Relaxed structures from a DFT study of gaseous Ta(tBu)Cl4; name: (tert-butyl)tetrachlorotantalum

They can include metastable forms and fragments. An ion may have rearranged or come apart. Learned potentials proposed many of the starting structures.

The neutral form of Ta(tBu)Cl4 (4 C, 4 Cl, 9 H and 1 Ta atoms, singlet), relaxed in ωB97X-D3(BJ):
18
pbc="F F F"
Ta 0.86 0.603 1.51
C 0.378 0.711 -1.434
C -0.124 -0.123 -0.235
C -1.638 0.096 -0.028
C 0.141 -1.613 -0.513
H 1.454 0.569 -1.614
H 0.185 1.786 -1.314
H -0.158 0.37 -2.338
H -1.893 1.149 0.158
H -2.032 -0.508 0.802
H -2.161 -0.22 -0.948
H -0.215 -2.255 0.306
H 1.209 -1.821 -0.67
H -0.401 -1.899 -1.432
Cl 0.116 2.791 1.305
Cl -0.537 0.391 3.327
Cl 1.856 -1.376 2.183
Cl 2.96 1.348 0.937

The cation of Ta(tBu)Cl4 (4 C, 4 Cl, 9 H and 1 Ta atoms, charge +1, doublet), relaxed in ωB97X-D3(BJ):
18
pbc="F F F"
Ta 0.778 0.801 1.952
C 0.34 0.792 -1.491
C -0.203 -0.208 -0.508
C -1.69 -0.172 -0.286
C 0.421 -1.576 -0.55
H 1.438 0.809 -1.534
H -0.045 1.809 -1.335
H -0.009 0.476 -2.495
H -2.085 0.845 -0.149
H -2.024 -0.817 0.538
H -2.161 -0.57 -1.207
H 0.078 -2.236 0.259
H 1.52 -1.553 -0.575
H 0.097 -2.047 -1.499
Cl -0.299 -0.981 2.739
Cl 1.548 1.599 3.88
Cl 2.729 0.469 0.932
Cl -0.434 2.561 1.33

The anion of Ta(tBu)Cl4 (4 C, 4 Cl, 9 H and 1 Ta atoms, charge -1, doublet), relaxed in ωB97X-D3(BJ):
18
pbc="F F F"
Ta 0.812 0.608 1.573
C 0.161 0.821 -1.488
C -0.07 -0.102 -0.282
C -1.56 -0.088 0.11
C 0.35 -1.526 -0.679
H 1.235 0.92 -1.718
H -0.232 1.832 -1.316
H -0.338 0.399 -2.385
H -1.907 0.924 0.378
H -1.77 -0.757 0.962
H -2.177 -0.436 -0.742
H 0.095 -2.263 0.094
H 1.438 -1.591 -0.849
H -0.156 -1.818 -1.622
Cl 0.604 2.944 0.977
Cl -0.658 1.068 3.378
Cl 1.066 -1.606 2.516
Cl 3.106 0.671 1.094

The neutral form of Ta(tBu)Cl3 (4 C, 3 Cl, 9 H and 1 Ta atoms, doublet), relaxed in ωB97X-D3(BJ):
17
pbc="F F F"
Ta -1.524 0.973 0.184
C 1.119 -0.139 1.28
C 0.294 -0.057 -0.005
C 1.129 0.375 -1.212
C -0.545 -1.322 -0.27
H 1.905 -0.912 1.197
H 0.496 -0.392 2.154
H 1.613 0.823 1.485
H 1.918 -0.368 -1.432
H 1.621 1.34 -1.018
H 0.516 0.486 -2.121
H -0.342 -1.758 -1.258
H -1.661 -1.164 -0.294
H -0.416 -2.081 0.515
Cl -2.727 0.983 -1.792
Cl -0.612 3.027 0.632
Cl -2.783 0.183 1.955

The cation of Ta(tBu)Cl3 (4 C, 3 Cl, 9 H and 1 Ta atoms, charge +1, singlet), relaxed in ωB97X-D3(BJ):
17
pbc="F F F"
Ta 0.887 1.527 0.142
C 0.837 -0.925 0.823
C -0.204 -0.198 -0.064
C -1.603 -0.111 0.557
C -0.21 -0.671 -1.524
H 0.39 -1.285 1.76
H 1.706 -0.3 1.178
H 1.33 -1.745 0.284
H -2.035 -1.124 0.616
H -1.591 0.302 1.578
H -2.271 0.504 -0.063
H -0.549 -1.72 -1.56
H 0.785 -0.636 -1.995
H -0.905 -0.07 -2.128
Cl 0.841 2.189 2.274
Cl -0.298 2.973 -1.051
Cl 2.89 1.291 -0.825

The anion of Ta(tBu)Cl3 (4 C, 3 Cl, 9 H and 1 Ta atoms, charge -1, triplet), relaxed in ωB97X-D3(BJ):
17
pbc="F F F"
Ta -1.535 1.23 0.345
C 1.054 -0.163 1.204
C 0.147 -0.119 -0.034
C 0.947 0.391 -1.241
C -0.394 -1.525 -0.329
H 1.925 -0.837 1.047
H 0.509 -0.529 2.091
H 1.453 0.837 1.449
H 1.815 -0.269 -1.463
H 1.343 1.406 -1.063
H 0.322 0.432 -2.15
H 0.431 -2.245 -0.527
H -1.053 -1.526 -1.214
H -0.977 -1.92 0.521
Cl -2.797 1.169 -1.69
Cl -0.582 3.381 0.785
Cl -2.607 0.285 2.268
